Relaxed structures: Immm RbO(001) on P42/nmc ZrO2(100)

3 cells of RbO(001) on 4 of ZrO2(100), with [110] along [010]; the film is strained by +2.2% and −1.0% in the plane and −0.2% along its normal. The learned potential PET-MAD placed the film on the substrate, for up to three pairs of terminations. DFT then relaxed up to 6 Å on each side of the interface, with the rest of the substrate held and the rest of the film rigid, and the same atoms of each slab alone.

The interface (124 O, 36 Rb and 44 Zr atoms), relaxed in r2SCAN+rVV10:
204
Lattice="7.1917 0 0 0 10.4024 0 0 0 56" pbc="T T F"
O 1.797 0.977 7.332
O 5.393 0.977 7.332
O 1.797 6.178 7.332
O 5.393 6.178 7.332
O 1.797 3.429 7.388
O 5.393 3.429 7.388
O 1.797 8.63 7.388
O 5.393 8.63 7.388
Zr 0 2.107 7.672
Zr 3.595 2.107 7.672
Zr 0 7.309 7.672
Zr 3.595 7.309 7.672
Zr 1.799 4.759 8.937
Zr 5.394 4.759 8.937
Zr 1.799 9.96 8.937
Zr 5.394 9.96 8.937
O 0.001 0.749 9.191
O 3.597 0.749 9.191
O 3.594 3.389 9.225
O 7.19 3.389 9.225
O 0.001 5.95 9.191
O 3.597 5.95 9.191
O 3.594 8.59 9.225
O 7.19 8.59 9.225
O 1.795 4.185 11.001
O 5.391 4.185 11.001
O 1.795 9.386 11.001
O 5.391 9.386 11.001
O 1.799 1.598 11.156
O 5.394 1.598 11.156
Zr 0.003 2.546 11.159
Zr 3.599 2.546 11.159
O 1.799 6.799 11.156
O 5.394 6.799 11.156
Zr 0.003 7.747 11.159
Zr 3.599 7.747 11.159
Zr 1.798 0 12.843
Zr 5.394 0 12.843
O 0 1.041 12.843
O 3.596 1.041 12.843
O 0 3.642 12.843
O 3.596 3.642 12.843
Zr 1.798 5.201 12.843
Zr 5.394 5.201 12.843
O 0 6.242 12.843
O 3.596 6.242 12.843
O 0 8.843 12.843
O 3.596 8.843 12.843
O 1.798 1.56 14.641
O 5.394 1.56 14.641
Zr 0 2.601 14.641
Zr 3.596 2.601 14.641
O 1.798 4.16 14.641
O 5.394 4.16 14.641
O 1.798 6.761 14.641
O 5.394 6.761 14.641
Zr 0 7.802 14.641
Zr 3.596 7.802 14.641
O 1.798 9.361 14.641
O 5.394 9.361 14.641
Zr 1.798 0 16.439
Zr 5.394 0 16.439
O 0 1.041 16.439
O 3.596 1.041 16.439
O 0 3.642 16.439
O 3.596 3.642 16.439
Zr 1.798 5.201 16.439
Zr 5.394 5.201 16.439
O 0 6.242 16.439
O 3.596 6.242 16.439
O 0 8.843 16.439
O 3.596 8.843 16.439
O 1.798 1.56 18.237
O 5.394 1.56 18.237
Zr 0 2.601 18.237
Zr 3.596 2.601 18.237
O 1.798 4.16 18.237
O 5.394 4.16 18.237
O 1.798 6.761 18.237
O 5.394 6.761 18.237
Zr 0 7.802 18.237
Zr 3.596 7.802 18.237
O 1.798 9.361 18.237
O 5.394 9.361 18.237
Zr 1.798 0 20.035
Zr 5.394 0 20.035
O 0 1.041 20.035
O 3.596 1.041 20.035
O 0 3.642 20.035
O 3.596 3.642 20.035
Zr 1.798 5.201 20.035
Zr 5.394 5.201 20.035
O 0 6.242 20.035
O 3.596 6.242 20.035
O 0 8.843 20.035
O 3.596 8.843 20.035
O 1.798 1.586 21.73
O 5.394 1.584 21.733
Zr 3.596 2.544 21.729
Zr 7.19 2.542 21.724
O 1.799 6.784 21.739
O 5.394 6.786 21.729
Zr 0 7.741 21.729
Zr 3.598 7.745 21.73
O 1.801 4.174 21.874
O 5.393 4.173 21.876
O 1.798 9.371 21.875
O 5.389 9.374 21.877
O 0.002 3.405 23.649
O 0.002 0.758 23.677
O 3.591 0.759 23.668
O 3.595 3.403 23.662
O 3.603 5.953 23.683
O 7.19 5.972 23.675
O 3.594 8.593 23.662
O 7.187 8.611 23.658
Zr 1.792 4.775 23.923
Zr 5.404 4.761 23.937
Zr 1.802 9.954 23.925
Zr 5.384 9.967 23.933
Zr 0.016 2.108 25.195
Zr 3.581 2.107 25.203
Zr 3.61 7.288 25.222
Zr 7.18 7.336 25.215
O 1.81 0.953 25.548
O 5.38 0.967 25.543
O 1.779 3.431 25.486
O 5.413 3.424 25.492
O 1.79 6.166 25.531
O 5.41 6.16 25.543
O 1.803 8.629 25.482
O 5.379 8.629 25.483
Rb 2.918 9.526 28.116
Rb 0.866 5.424 28.218
Rb 5.476 2.39 28.384
O 2.527 7.137 29.529
O 1.248 7.884 29.545
O 4.811 0.213 29.832
O 3.62 1.102 29.797
O 6.114 4.472 29.922
O 0.099 3.561 29.955
Rb 4.276 5.822 31.341
Rb 6.661 9.264 31.297
Rb 3.033 9.216 31.417
Rb 1.888 2.33 31.464
Rb 0.714 5.869 31.478
Rb 5.444 2.306 31.609
O 6.081 7.132 33.144
O 4.852 7.985 33.141
O 1.295 0.136 33.186
O 0.071 0.993 33.189
O 3.683 3.681 33.215
O 2.459 4.537 33.201
Rb 1.873 2.347 34.874
Rb 4.27 5.814 34.874
Rb 6.668 9.282 34.874
Rb 5.469 2.346 34.97
Rb 0.675 5.814 34.97
Rb 3.072 9.281 34.97
O 4.905 0.203 36.673
O 3.646 1.029 36.677
O 0.111 3.67 36.673
O 6.043 4.497 36.677
O 2.508 7.137 36.673
O 1.249 7.964 36.677
Rb 5.469 2.347 38.38
Rb 0.674 5.814 38.38
Rb 3.072 9.282 38.38
Rb 1.874 2.346 38.477
Rb 4.271 5.814 38.477
Rb 6.668 9.281 38.477
O 1.31 0.203 40.179
O 0.05 1.029 40.184
O 3.707 3.67 40.179
O 2.447 4.497 40.184
O 6.104 7.137 40.179
O 4.845 7.964 40.184
Rb 1.873 2.347 41.887
Rb 4.27 5.814 41.887
Rb 6.668 9.282 41.887
Rb 5.469 2.346 41.983
Rb 0.675 5.814 41.983
Rb 3.072 9.281 41.983
O 4.892 0.185 43.668
O 3.653 1.04 43.674
O 0.098 3.653 43.668
O 6.05 4.507 43.674
O 2.495 7.12 43.668
O 1.256 7.975 43.674
Rb 1.866 2.34 45.377
Rb 4.263 5.808 45.377
Rb 6.66 9.275 45.377
Rb 5.466 2.344 45.454
Rb 0.672 5.812 45.454
Rb 3.069 9.279 45.454
O 1.292 0.175 47.089
O 0.05 1.037 47.094
O 3.689 3.642 47.089
O 2.447 4.505 47.094
O 6.086 7.11 47.089
O 4.845 7.972 47.094
Rb 1.874 2.339 48.645
Rb 4.272 5.806 48.645
Rb 6.669 9.274 48.645

The strained slab of Immm RbO(001) alone (36 O and 36 Rb atoms), relaxed in r2SCAN+rVV10:
72
Lattice="7.1917 0 0 0 10.4024 0 0 0 33.6" pbc="T T F"
Rb 5.47 2.329 6.62
Rb 0.672 5.796 6.619
Rb 3.07 9.265 6.617
O 4.884 0.168 8.122
O 3.65 1.026 8.119
O 0.09 3.636 8.124
O 6.047 4.493 8.121
O 2.486 7.104 8.119
O 1.252 7.961 8.118
Rb 1.88 2.346 9.754
Rb 4.277 5.814 9.753
Rb 6.675 9.282 9.753
Rb 5.465 2.332 9.883
Rb 0.672 5.803 9.882
Rb 3.067 9.267 9.881
O 1.298 0.188 11.554
O 0.07 1.045 11.551
O 3.695 3.656 11.554
O 2.467 4.513 11.552
O 6.092 7.124 11.554
O 4.864 7.981 11.551
Rb 1.884 2.354 13.247
Rb 4.281 5.822 13.247
Rb 6.678 9.289 13.247
Rb 5.48 2.354 13.344
Rb 0.686 5.822 13.344
Rb 3.083 9.289 13.344
O 4.916 0.21 15.046
O 0.122 3.678 15.046
O 2.519 7.145 15.046
O 3.657 1.037 15.051
O 6.054 4.504 15.051
O 1.26 7.972 15.051
Rb 5.48 2.354 16.754
Rb 0.685 5.822 16.754
Rb 3.083 9.289 16.754
Rb 1.884 2.354 16.851
Rb 4.282 5.822 16.851
Rb 6.679 9.289 16.851
O 1.32 0.21 18.553
O 0.061 1.037 18.558
O 3.718 3.678 18.553
O 2.458 4.504 18.558
O 6.115 7.145 18.553
O 4.856 7.972 18.558
Rb 1.884 2.354 20.26
Rb 4.281 5.822 20.26
Rb 6.678 9.289 20.26
Rb 5.48 2.354 20.357
Rb 0.686 5.822 20.357
Rb 3.083 9.289 20.357
O 4.903 0.193 22.042
O 3.664 1.048 22.047
O 0.109 3.66 22.042
O 6.061 4.515 22.047
O 2.506 7.128 22.042
O 1.267 7.982 22.047
Rb 1.877 2.348 23.751
Rb 5.477 2.352 23.828
Rb 0.683 5.819 23.828
Rb 4.274 5.815 23.751
Rb 3.08 9.287 23.828
Rb 6.671 9.283 23.751
O 1.303 0.182 25.463
O 0.061 1.045 25.467
O 3.7 3.65 25.463
O 2.458 4.512 25.467
O 6.097 7.117 25.463
O 4.855 7.979 25.467
Rb 1.885 2.347 27.019
Rb 4.282 5.814 27.019
Rb 6.68 9.282 27.019
